Relaxed structures from a DFT study of interstitial H in amorphous In-Ga-Zn oxide (In:Ga:Zn = 2:2:1)

They can include metastable forms and reference structures, such as a clean host or a free molecule. Learned potentials proposed many of the starting structures, and made any amorphous part.

A periodic cell (Ga28HIn28O98Zn14, charge -1), relaxed in r2SCAN:
169
Lattice="13.0712 0 0 0 13.0712 0 0 0 13.0712" pbc="T T T"
O 12.764 6.258 0.069
O 7.356 12.614 0.134
O 1.313 3.898 0.154
Ga 1.511 5.783 0.381
Ga 11.118 10.433 0.441
O 1.428 11.996 0.431
Ga 7.409 5.415 0.483
O 7.799 7.219 0.46
O 8.812 4.186 0.586
In 10.88 5.106 0.612
O 3.418 5.413 0.665
O 7.236 10.134 0.924
In 11.01 1.032 0.97
O 12.48 9.341 1.041
Ga 1.036 10.348 1.146
O 10.232 11.932 1.055
O 11.594 3.255 1.218
In 5.691 11.551 1.17
O 6.509 1.904 1.281
In 6.253 8.376 1.301
O 3.974 2.992 1.377
O 4.494 9.681 1.422
O 4.244 13.052 1.383
Zn 4.639 4.738 2.028
Ga 4.872 1.578 2.059
O 6.569 5.029 2.085
In 12.635 7.569 2.099
O 1.255 6.378 2.191
O 9.372 1.3 2.291
In 8.121 2.894 2.263
O 10.945 6.399 2.269
In 8.671 12.39 2.381
O 1.977 9.703 2.627
O 13.026 11.295 2.703
O 12.15 1.095 2.763
In 12.807 3.094 2.8
O 6.692 12.289 2.947
Ga 3.76 9.66 3.114
O 1.628 3.671 3.291
O 5.983 8.252 3.38
Ga 2.094 5.475 3.541
O 3.898 5.672 3.541
Ga 0.188 12.89 3.484
O 4.394 1.567 3.837
O 9.412 4.417 3.818
O 1.825 0.561 3.864
Ga 10.095 6.201 3.866
O 8.38 6.841 3.861
O 7 3.021 4.02
O 12.698 8.59 3.985
Ga 0.66 10.087 3.956
In 7.27 5.071 4.143
O 4.46 11.179 4.075
Zn 2.63 2.348 4.23
O 9.723 12.141 4.154
Zn 3.551 12.863 4.199
Zn 10.797 0.634 4.441
O 12.06 3.62 4.658
In 7.766 8.591 4.706
O 3.453 8.759 4.693
Ga 6.2 11.797 4.682
In 4.7 7.136 4.774
Zn 5.909 1.927 5.138
O 12.508 0.025 5.195
Ga 10.303 3.561 5.235
O 11.113 6.807 5.229
O 1.471 11.053 5.24
O 1.529 5.602 5.255
O 7.392 10.566 5.26
O 9.693 9.184 5.394
O 9.761 1.856 5.475
Ga 11.545 8.673 5.542
O 5.982 5.658 5.59
Zn 0.53 3.898 5.763
O 6.105 0.136 5.854
H 11.928 10.196 5.947
In 9.347 11.16 5.924
In 3.32 10.451 6.03
O 1.875 2.386 6.127
In 1.255 0.068 6.153
O 3.312 12.699 6.263
O 6.527 8.122 6.357
O 4.876 2.764 6.582
O 10.011 4.512 6.769
O 4.051 6.983 6.962
O 5.199 10.752 7.017
In 2.054 5.996 7.155
In 11.244 6.178 7.248
Ga 5.905 6.604 7.259
O 12.355 7.953 7.296
Ga 3.232 2.734 7.391
O 0.049 4.94 7.354
In 9.52 1.537 7.517
Ga 6.41 9.532 7.548
O 9.287 12.499 7.503
Zn 6.091 3.651 7.703
In 4.912 12.841 7.662
O 2.462 9.776 7.773
O 11.598 1.98 7.908
O 7.926 2.899 7.877
O 9.265 6.998 8.023
O 2.792 4.31 8.215
O 8.083 9.908 8.199
O 0.966 12.971 8.219
O 6.619 5.411 8.377
In 8.758 4.967 8.469
In 3.584 8.361 8.707
O 3.53 1.512 8.765
Ga 12.527 0.722 8.866
In 12.419 3.716 8.869
O 5.647 8.363 8.904
Ga 12.447 8.782 8.914
O 2.147 6.901 9.011
Ga 9.063 8.503 9.033
Zn 8.146 11.744 8.966
O 11.017 5.252 9.226
O 6.535 12.96 9.151
In 1.995 11.107 9.34
O 10.692 9.248 9.417
O 0.07 10.376 9.412
O 3.991 11.898 9.395
Zn 7.264 1.709 9.47
O 5.762 3.076 9.623
O 9.282 1.607 9.722
Zn 2.001 1.039 9.81
O 0.316 2.067 9.934
In 2.372 5.145 10.137
O 11.661 12.85 10.126
Zn 11.348 10.864 10.286
Zn 4.285 2.215 10.535
O 0.42 4.629 10.513
O 8.337 4.616 10.476
O 12.955 7.824 10.485
O 2.889 9.258 10.573
O 9.264 11.732 10.638
Ga 5.362 12.018 10.621
O 8.177 8.238 10.693
Zn 6.278 8.726 10.737
Ga 10.034 0.319 10.792
O 6.616 10.673 10.833
Ga 6.591 4.14 10.854
O 1.663 12.539 10.933
In 11.935 6.05 11.031
O 3.804 4.187 11.285
Ga 1.474 8.228 11.321
O 5.189 0.61 11.592
O 7.314 2.475 11.63
In 9.354 3.154 11.556
O 11.253 3.966 11.744
O 2.259 6.605 11.811
O 2.751 1.836 11.904
In 0.005 2.914 11.955
O 12.069 11.137 12.105
Ga 0.218 12.483 12.116
O 6.139 5.266 12.216
O 10.222 6.478 12.186
In 8.191 10.912 12.249
O 9.847 1.267 12.335
Zn 4.369 6.242 12.295
Ga 9.066 7.835 12.264
O 5.065 8.155 12.298
O 4.369 11.243 12.286
Ga 3.712 9.511 12.453
In 3.131 12.967 12.647
O 12.709 1.027 12.748
Ga 6.659 1.143 12.668
O 9.716 9.496 12.742
Ga 3.099 3.47 12.912
O 1.923 9.172 12.93

A periodic cell (Ga28HIn28O98Zn14, charge -1), relaxed in HSE06:
169
Lattice="13.0712 0 0 0 13.0712 0 0 0 13.0712" pbc="T T T"
O 1.304 3.891 0.12
O 12.752 6.248 0.059
O 7.362 12.607 0.115
Ga 1.494 5.771 0.369
Ga 11.117 10.445 0.446
O 1.438 11.995 0.43
Ga 7.396 5.425 0.489
O 7.784 7.225 0.461
O 8.795 4.196 0.611
In 10.873 5.11 0.619
O 3.393 5.409 0.649
O 7.217 10.125 0.882
In 11.017 1.04 0.978
O 12.477 9.352 1.052
O 10.26 11.944 1.093
O 11.579 3.268 1.239
Ga 1.036 10.352 1.151
In 5.709 11.554 1.155
O 6.489 1.893 1.27
In 6.253 8.388 1.311
O 3.961 2.997 1.36
O 4.505 9.7 1.434
O 4.264 13.05 1.352
Ga 4.846 1.58 2.037
Zn 4.607 4.746 2.02
O 6.534 5.062 2.077
In 12.628 7.58 2.1
In 8.097 2.872 2.235
O 1.226 6.371 2.18
O 9.361 1.306 2.262
O 10.962 6.393 2.279
In 8.702 12.4 2.4
O 1.971 9.707 2.628
O 13.044 11.306 2.714
O 12.149 1.1 2.774
In 12.76 3.103 2.83
O 6.726 12.26 2.924
Ga 3.748 9.705 3.107
O 1.584 3.67 3.29
O 6.008 8.234 3.375
Ga 2.052 5.472 3.537
O 3.849 5.682 3.523
Ga 0.195 12.901 3.489
O 4.383 1.587 3.815
O 1.832 0.545 3.886
O 9.421 4.444 3.854
Ga 10.11 6.215 3.877
O 8.403 6.863 3.856
O 7.017 3.04 3.995
O 12.693 8.595 3.978
Ga 0.656 10.091 3.962
In 7.292 5.09 4.092
O 4.467 11.199 4.07
Zn 2.599 2.345 4.218
O 9.733 12.165 4.171
Zn 3.576 12.888 4.25
Zn 10.819 0.641 4.49
O 12.046 3.612 4.686
In 4.682 7.14 4.713
In 7.768 8.584 4.727
O 3.481 8.783 4.678
Ga 6.213 11.79 4.657
Zn 5.897 1.95 5.116
O 12.53 0.022 5.205
O 11.115 6.812 5.249
O 7.413 10.569 5.219
Ga 10.29 3.578 5.266
O 1.523 5.598 5.26
O 1.485 11.035 5.251
O 9.695 9.191 5.405
O 9.775 1.869 5.504
O 5.98 5.689 5.499
Ga 11.546 8.673 5.548
O 6.073 0.135 5.815
Zn 0.525 3.894 5.778
H 11.944 10.203 5.925
In 9.345 11.159 5.909
In 3.332 10.439 6.034
O 1.883 2.384 6.127
In 1.263 0.037 6.162
O 3.314 12.68 6.286
O 6.562 8.116 6.386
O 4.88 2.784 6.577
O 10.013 4.531 6.796
O 4.061 6.975 6.93
O 5.219 10.731 7.003
In 2.088 5.966 7.144
Ga 5.904 6.567 7.176
In 11.25 6.186 7.267
O 12.332 7.966 7.31
Ga 3.239 2.727 7.386
O 0.052 4.939 7.366
In 9.522 1.526 7.532
O 9.285 12.493 7.482
Ga 6.399 9.502 7.59
In 4.932 12.798 7.648
Zn 6.109 3.62 7.723
O 2.495 9.78 7.782
O 11.582 1.992 7.937
O 7.942 2.88 7.883
O 9.288 7 8.066
O 2.793 4.3 8.216
O 8.071 9.896 8.226
O 0.953 12.979 8.217
O 6.641 5.407 8.304
In 8.758 4.979 8.471
In 3.577 8.341 8.706
O 3.523 1.52 8.767
Ga 12.525 0.734 8.872
In 12.415 3.724 8.871
O 5.614 8.384 8.938
Ga 12.441 8.78 8.927
O 2.167 6.876 8.986
Zn 8.159 11.74 8.957
Ga 9.07 8.51 9.058
O 6.533 12.949 9.124
O 11.032 5.256 9.24
O 10.697 9.26 9.436
O 0.092 10.362 9.417
In 2.01 11.088 9.355
O 3.992 11.896 9.385
Zn 7.266 1.695 9.467
O 5.781 3.075 9.643
O 9.273 1.59 9.734
Zn 1.992 1.027 9.8
O 0.309 2.072 9.941
In 2.349 5.139 10.132
O 11.647 12.851 10.108
Zn 11.377 10.873 10.287
Zn 4.283 2.213 10.523
O 0.408 4.626 10.512
O 8.343 4.592 10.464
O 12.959 7.811 10.483
O 2.878 9.246 10.569
O 9.253 11.736 10.646
Ga 5.359 12.014 10.611
O 8.183 8.252 10.717
Ga 10.034 0.31 10.8
Zn 6.275 8.725 10.755
O 6.605 10.675 10.838
Ga 6.611 4.118 10.881
O 1.66 12.531 10.932
In 11.93 6.048 11.041
O 3.78 4.191 11.273
Ga 1.469 8.226 11.327
In 9.361 3.141 11.549
O 5.208 0.6 11.572
O 7.331 2.473 11.656
O 11.242 3.965 11.761
O 2.243 6.601 11.802
O 2.778 1.816 11.904
In 13.056 2.915 11.949
O 12.068 11.159 12.116
Ga 0.229 12.492 12.13
O 6.141 5.263 12.211
O 10.223 6.486 12.202
In 8.178 10.903 12.232
O 9.881 1.274 12.331
Zn 4.357 6.232 12.288
Ga 9.067 7.844 12.288
O 5.049 8.152 12.314
O 4.355 11.239 12.274
Ga 3.709 9.51 12.45
In 3.136 12.956 12.638
Ga 6.656 1.128 12.663
O 12.712 1.034 12.754
O 9.71 9.51 12.763
Ga 3.085 3.464 12.895
O 1.922 9.181 12.925

A periodic cell (Ga28HIn28O98Zn14, charge -1), relaxed in r2SCAN:
169
Lattice="13.0712 0 0 0 13.0712 0 0 0 13.0712" pbc="T T T"
O 12.793 6.322 0.07
O 7.457 12.641 0.145
O 1.315 3.923 0.168
Ga 1.533 5.81 0.372
O 7.759 7.248 0.447
Ga 11.147 10.434 0.385
O 1.459 12.003 0.377
In 10.743 5.063 0.547
Ga 7.352 5.45 0.576
O 3.414 5.491 0.681
O 8.763 4.302 0.807
O 7.18 10.099 0.801
In 11.038 1.036 0.893
O 12.504 9.364 1.044
O 10.305 11.962 1.003
O 11.656 3.267 1.09
In 6.114 8.381 1.113
Ga 1.093 10.356 1.11
O 4.431 9.887 1.219
In 5.749 11.591 1.197
O 4.303 0.023 1.333
O 6.546 1.91 1.266
O 3.975 3.052 1.383
Ga 4.892 1.634 2.013
In 12.613 7.55 1.996
Zn 4.565 4.822 2.09
O 9.426 1.319 2.245
O 6.47 5.192 2.182
O 1.205 6.339 2.212
O 10.91 6.4 2.224
In 8.144 2.893 2.281
In 8.73 12.4 2.332
O 2.068 9.645 2.554
O 12.197 1.108 2.7
In 12.771 3.126 2.748
O 0.077 11.3 2.663
O 5.247 8.086 2.955
Ga 3.882 9.445 3.012
O 6.813 12.088 2.991
O 1.566 3.609 3.365
Ga 0.26 12.917 3.414
Ga 1.979 5.427 3.587
O 3.771 5.461 3.715
O 1.941 0.462 3.827
O 4.455 1.546 3.802
O 9.385 4.42 3.765
Ga 10.045 6.195 3.796
Ga 0.839 10.098 3.873
O 12.791 8.651 3.967
O 4.548 11.027 4.007
O 7.047 3.021 4.053
O 9.862 12.216 4.068
Zn 3.723 12.781 4.096
Zn 2.668 2.28 4.195
In 7.264 5.1 4.169
O 8.405 6.939 4.193
Zn 10.89 0.728 4.412
O 12.011 3.613 4.619
In 4.594 7.082 4.729
O 3.33 8.7 4.705
Ga 6.32 11.467 4.741
O 12.588 0.054 5.127
Zn 5.989 1.816 5.11
Ga 10.258 3.586 5.214
O 11.107 6.796 5.159
O 7.684 10.306 5.234
O 1.309 5.648 5.257
O 1.393 10.968 5.334
O 5.883 5.626 5.539
Ga 11.819 8.482 5.489
O 9.9 1.866 5.612
O 6.235 13.055 5.724
Zn 0.5 3.817 5.75
In 8.522 8.281 5.792
O 10.297 9.46 5.779
In 9.385 11.358 5.837
In 3.335 10.392 5.951
In 1.328 0.019 6.104
O 1.891 2.358 6.098
O 3.38 12.642 6.149
O 6.523 8.066 6.399
O 9.867 4.729 6.584
O 4.908 2.501 6.663
O 5.318 10.714 6.765
O 4.018 6.953 6.973
In 2.018 5.976 7.103
In 11.276 6.202 7.193
Ga 5.854 6.53 7.205
O 12.545 7.975 7.167
O 13.018 4.823 7.346
Ga 3.216 2.693 7.398
H 11.702 1.135 7.511
O 9.326 12.491 7.514
In 4.989 12.786 7.499
In 9.496 1.522 7.647
O 9.183 7.231 7.646
Ga 6.352 9.489 7.587
Zn 6.022 3.598 7.727
O 2.522 9.788 7.734
O 7.82 2.787 7.824
O 2.827 4.333 8.15
O 8.062 9.868 8.168
O 1.053 12.962 8.181
O 6.668 5.356 8.264
In 8.777 4.773 8.36
Ga 12.521 0.637 8.746
In 3.527 8.327 8.703
Ga 12.534 8.762 8.849
O 3.442 1.602 8.863
O 10.387 3.078 8.903
O 5.581 8.402 8.932
In 12.262 3.903 9.039
O 2.049 6.886 8.953
Ga 9.095 8.509 9.009
Zn 8.173 11.726 8.959
O 6.496 12.864 9.016
O 11.101 5.774 9.219
O 0.082 10.413 9.236
O 4.03 11.884 9.23
In 2.024 11.168 9.254
Zn 7.067 1.616 9.41
O 10.765 9.148 9.35
O 8.935 1.1 9.724
O 5.801 3.111 9.705
Zn 1.887 1.146 9.829
O 0.142 2.098 9.784
In 2.354 5.145 10.094
O 11.712 12.808 10.087
Zn 11.417 10.791 10.228
O 8.391 4.669 10.389
O 13.013 7.94 10.487
O 2.892 9.297 10.526
Ga 5.353 12.039 10.518
Zn 4.287 2.253 10.554
O 0.417 4.667 10.585
O 8.2 8.217 10.648
O 9.374 11.508 10.612
Zn 6.293 8.764 10.712
Ga 10.059 0.124 10.791
O 6.649 10.709 10.753
Ga 6.722 4.12 10.941
O 1.677 12.581 10.878
In 9.529 2.986 10.963
In 11.97 6.223 11.096
O 3.775 4.245 11.294
Ga 1.532 8.266 11.318
O 5.338 0.666 11.499
O 7.507 2.56 11.71
O 11.207 4.052 11.662
O 2.271 6.615 11.769
O 2.793 1.856 11.916
In 12.992 2.978 12.01
O 12.13 11.103 12.052
O 4.359 11.334 12.094
Ga 0.242 12.489 12.058
O 10.024 1.298 12.168
Zn 4.362 6.212 12.238
O 10.245 6.556 12.232
O 5.039 8.167 12.212
In 8.18 10.893 12.215
O 6.149 5.249 12.256
Ga 9.032 7.853 12.273
Ga 3.737 9.609 12.419
Ga 6.775 1.178 12.63
In 3.151 12.983 12.615
O 12.789 1.042 12.725
O 9.719 9.496 12.761
Ga 3.092 3.491 12.913
O 1.954 9.2 12.898

A periodic cell (Ga28HIn28O98Zn14, charge -1), relaxed in HSE06:
169
Lattice="13.0712 0 0 0 13.0712 0 0 0 13.0712" pbc="T T T"
O 1.312 3.917 0.127
O 12.791 6.323 0.065
O 7.467 12.636 0.148
Ga 1.522 5.798 0.361
O 7.742 7.26 0.434
Ga 11.143 10.442 0.39
O 1.455 12.005 0.385
In 10.73 5.063 0.561
Ga 7.338 5.467 0.587
O 3.395 5.483 0.663
O 7.172 10.099 0.792
In 11.042 1.043 0.898
O 8.75 4.335 0.866
O 12.501 9.369 1.049
O 10.332 11.967 1.044
O 11.648 3.278 1.117
In 6.104 8.398 1.095
Ga 1.096 10.353 1.111
O 4.437 9.927 1.205
In 5.778 11.602 1.216
O 4.33 0.023 1.303
O 6.536 1.901 1.267
O 3.974 3.056 1.364
Ga 4.876 1.637 1.996
In 12.61 7.55 1.981
Zn 4.54 4.827 2.08
O 9.415 1.324 2.213
O 6.44 5.229 2.177
O 1.185 6.331 2.205
O 10.926 6.396 2.233
In 8.127 2.875 2.271
In 8.766 12.408 2.356
O 2.074 9.642 2.546
O 12.193 1.099 2.712
O 0.096 11.295 2.672
In 12.735 3.113 2.778
O 5.224 8.094 2.916
Ga 3.89 9.472 2.995
O 6.856 12.07 2.987
O 1.535 3.599 3.349
Ga 0.261 12.91 3.422
Ga 1.942 5.412 3.582
O 3.73 5.467 3.692
O 1.939 0.446 3.842
O 4.44 1.554 3.783
O 9.39 4.44 3.802
Ga 10.061 6.202 3.806
Ga 0.849 10.084 3.87
O 7.052 3.041 4.037
O 12.794 8.646 3.968
O 4.569 11.036 3.995
In 7.277 5.12 4.126
O 9.856 12.246 4.104
Zn 3.735 12.789 4.129
Zn 2.637 2.271 4.194
O 8.425 6.953 4.188
Zn 10.912 0.729 4.477
O 12.001 3.595 4.643
In 4.563 7.079 4.672
O 3.348 8.717 4.69
Ga 6.335 11.467 4.726
O 12.607 0.036 5.139
Zn 5.96 1.841 5.1
Ga 10.252 3.601 5.243
O 11.114 6.787 5.178
O 7.691 10.316 5.25
O 1.322 5.628 5.271
O 1.408 10.952 5.329
O 5.884 5.675 5.456
Ga 11.822 8.473 5.49
O 9.912 1.882 5.647
O 10.303 9.463 5.745
O 6.197 13.055 5.701
Zn 0.485 3.818 5.778
In 8.54 8.281 5.787
In 9.394 11.345 5.843
In 3.337 10.376 5.95
O 1.882 2.351 6.102
In 1.335 13.063 6.114
O 3.379 12.62 6.162
O 6.567 8.061 6.422
O 4.885 2.557 6.641
O 9.872 4.733 6.621
O 5.316 10.68 6.763
O 4.029 6.949 6.948
In 2.048 5.964 7.098
Ga 5.859 6.513 7.139
In 11.256 6.224 7.224
O 12.525 7.989 7.178
Ga 3.204 2.695 7.396
O 12.999 4.832 7.358
H 11.714 1.152 7.497
O 9.337 12.488 7.505
In 5.005 12.716 7.484
O 9.224 7.28 7.632
Ga 6.361 9.471 7.598
In 9.501 1.506 7.664
O 2.547 9.796 7.741
O 7.817 2.75 7.82
Zn 6.017 3.575 7.752
O 2.807 4.33 8.153
O 6.686 5.344 8.191
O 8.056 9.873 8.192
O 1.046 12.956 8.179
In 8.755 4.707 8.352
Ga 12.523 0.645 8.742
In 3.53 8.323 8.696
O 3.422 1.631 8.873
O 10.393 3.058 8.917
O 2.078 6.873 8.937
O 5.564 8.417 8.94
Ga 12.534 8.764 8.859
In 12.253 3.909 9.035
Ga 9.108 8.525 9.013
Zn 8.19 11.725 8.957
O 6.497 12.835 8.986
O 11.108 5.77 9.239
O 4.026 11.902 9.225
O 0.108 10.4 9.254
In 2.034 11.165 9.261
Zn 7.056 1.581 9.408
O 10.774 9.166 9.362
O 8.925 1.099 9.736
O 5.831 3.102 9.729
Zn 1.878 1.141 9.832
O 0.132 2.102 9.784
In 2.327 5.142 10.093
O 11.685 12.807 10.052
Zn 11.439 10.805 10.227
O 8.393 4.644 10.369
Zn 4.293 2.248 10.548
O 13.022 7.92 10.479
O 2.89 9.286 10.517
Ga 5.352 12.037 10.514
O 0.397 4.662 10.582
O 8.214 8.219 10.65
O 9.358 11.518 10.63
Zn 6.299 8.759 10.709
Ga 10.056 0.121 10.793
O 6.632 10.704 10.779
O 1.661 12.579 10.881
In 9.538 2.976 10.963
Ga 6.745 4.098 10.971
In 11.963 6.222 11.106
O 3.752 4.244 11.278
Ga 1.536 8.264 11.313
O 5.401 0.666 11.46
O 11.191 4.05 11.69
O 7.543 2.577 11.768
O 2.26 6.612 11.76
O 2.835 1.831 11.927
In 12.968 2.983 12.008
O 12.114 11.135 12.063
O 4.323 11.347 12.058
Ga 0.245 12.499 12.076
O 10.057 1.299 12.16
Zn 4.352 6.204 12.23
O 5.028 8.171 12.219
In 8.166 10.894 12.215
O 6.154 5.247 12.254
O 10.249 6.564 12.254
Ga 9.035 7.861 12.281
Ga 3.737 9.621 12.409
Ga 6.79 1.171 12.633
In 3.141 12.968 12.625
O 12.789 1.055 12.729
O 9.709 9.508 12.776
Ga 3.087 3.485 12.897
O 1.953 9.217 12.882

A periodic cell (Ga28HIn28O98Zn14, charge -1), relaxed in r2SCAN:
169
Lattice="13.0712 0 0 0 13.0712 0 0 0 13.0712" pbc="T T T"
O 12.703 6.276 0.082
O 7.253 12.642 0.093
O 1.266 3.94 0.208
Ga 1.468 5.823 0.384
O 7.746 7.244 0.425
Ga 11.113 10.454 0.418
Ga 7.355 5.437 0.519
O 8.766 4.21 0.603
In 10.819 5.113 0.593
O 3.374 5.513 0.68
O 1.519 12.183 0.714
O 7.196 10.098 0.839
In 11.018 1.009 0.98
In 6.077 8.413 1.042
O 12.456 9.321 0.998
Ga 1.037 10.352 1.084
O 6.533 2 1.238
O 11.52 3.252 1.219
O 4.428 9.981 1.159
O 10.291 11.917 1.172
O 4.422 0.055 1.294
O 3.958 3.105 1.42
In 5.895 11.627 1.513
Ga 4.894 1.684 2.008
In 12.57 7.568 2.042
Zn 4.574 4.883 2.08
O 6.518 5.163 2.148
O 1.175 6.384 2.211
O 10.828 6.473 2.238
In 8.176 2.849 2.264
Ga 0.822 12.909 2.343
O 9.472 1.297 2.358
O 12.47 0.997 2.627
O 2.034 9.682 2.56
O 0 11.294 2.593
In 12.819 3.062 2.727
O 5.202 8.127 2.882
In 9.115 12.373 2.874
Ga 3.882 9.551 2.967
O 7.116 12.117 3.188
O 1.594 3.641 3.316
O 2.03 0.429 3.582
Ga 1.962 5.456 3.579
O 9.393 4.394 3.746
O 3.755 5.553 3.683
O 4.494 1.6 3.799
Ga 10.062 6.151 3.845
Ga 0.737 10.153 3.843
O 4.736 11.139 3.787
O 12.727 8.661 3.997
Zn 2.687 2.282 4.123
O 7.097 3.026 4.056
Zn 3.807 12.819 4.125
In 7.266 5.1 4.153
O 8.439 6.913 4.277
O 10.394 12.125 4.448
O 12.042 3.632 4.568
In 4.579 7.174 4.684
O 3.41 8.87 4.702
Zn 11.613 0.529 4.838
Ga 6.403 11.485 4.894
Zn 6.013 1.854 5.094
Ga 10.293 3.447 5.131
O 1.275 5.699 5.244
O 11.164 6.669 5.205
O 10.042 1.688 5.448
O 7.862 10.405 5.366
O 1.236 10.951 5.358
O 5.859 5.673 5.48
Ga 11.835 8.367 5.561
Zn 0.521 3.797 5.698
In 1.043 0.036 5.81
O 6.136 0.05 5.752
In 8.507 8.333 5.807
O 1.986 2.481 5.986
O 10.336 9.337 5.953
In 3.232 10.502 5.985
O 3.231 12.68 6.073
In 9.647 11.337 6.207
O 6.508 8.1 6.384
O 5.318 10.78 6.636
O 4.95 2.442 6.697
O 9.952 4.451 6.659
O 3.989 6.983 6.921
In 2.047 5.915 7.087
Ga 5.812 6.545 7.146
In 11.366 5.953 7.186
Ga 3.225 2.706 7.35
O 12.485 7.831 7.27
O 0.039 4.705 7.382
O 11.522 11.853 7.368
In 9.44 1.58 7.472
Ga 6.298 9.548 7.541
In 4.87 12.979 7.495
H 12.145 11.137 7.593
O 8.898 12.653 7.598
Zn 6.02 3.599 7.744
O 9.123 7.109 7.741
O 2.433 9.775 7.714
O 11.527 1.819 7.933
O 7.887 2.927 7.861
O 0.985 12.922 8.104
O 2.899 4.325 8.167
O 8.018 9.857 8.184
O 6.586 5.401 8.267
Ga 12.268 0.197 8.398
In 8.712 4.959 8.384
In 3.469 8.322 8.671
O 3.408 1.537 8.779
In 12.343 3.521 8.933
O 2.031 6.856 8.928
O 5.51 8.515 8.904
Ga 12.431 8.723 8.897
Ga 8.993 8.473 9.026
O 10.931 5.224 9.144
Zn 7.953 11.719 9.052
O 3.996 11.857 9.116
O 6.409 13.047 9.1
O 13.031 10.399 9.239
In 1.974 11.122 9.269
O 10.66 9.116 9.403
Zn 7.212 1.721 9.489
Zn 1.767 1.012 9.584
O 9.257 1.661 9.732
O 5.693 3.115 9.656
O 0.251 2.065 10.066
In 2.29 5.14 10.092
O 11.735 12.856 10.159
Zn 11.226 10.755 10.331
O 8.302 4.624 10.416
Zn 4.156 2.241 10.517
O 0.338 4.672 10.476
O 12.903 7.835 10.481
O 2.762 9.267 10.469
Ga 5.251 12.09 10.483
O 9.304 11.722 10.618
Ga 10.032 0.34 10.73
O 8.107 8.198 10.655
Zn 6.236 8.853 10.683
O 6.638 10.799 10.696
Ga 6.574 4.138 10.883
O 1.618 12.54 10.906
In 11.873 6.047 11.005
O 3.724 4.281 11.3
Ga 1.429 8.256 11.304
O 5.119 0.687 11.503
In 9.33 3.14 11.518
O 7.302 2.471 11.612
O 11.215 3.99 11.735
Ga 13.018 12.677 11.662
O 2.175 6.63 11.794
O 4.162 11.34 11.905
O 2.731 1.908 11.997
In 0.006 2.934 11.975
O 12.118 11.131 12.087
O 6.095 5.255 12.245
Zn 4.3 6.234 12.226
O 10.182 6.515 12.162
O 4.972 8.2 12.166
O 9.901 1.254 12.304
Ga 9.017 7.876 12.254
In 8.132 11.001 12.258
Ga 3.688 9.656 12.409
Ga 6.559 1.15 12.638
O 9.707 9.559 12.644
In 3.13 13.017 12.621
O 12.738 1.015 12.782
O 1.879 9.295 12.84
Ga 3.066 3.525 12.946
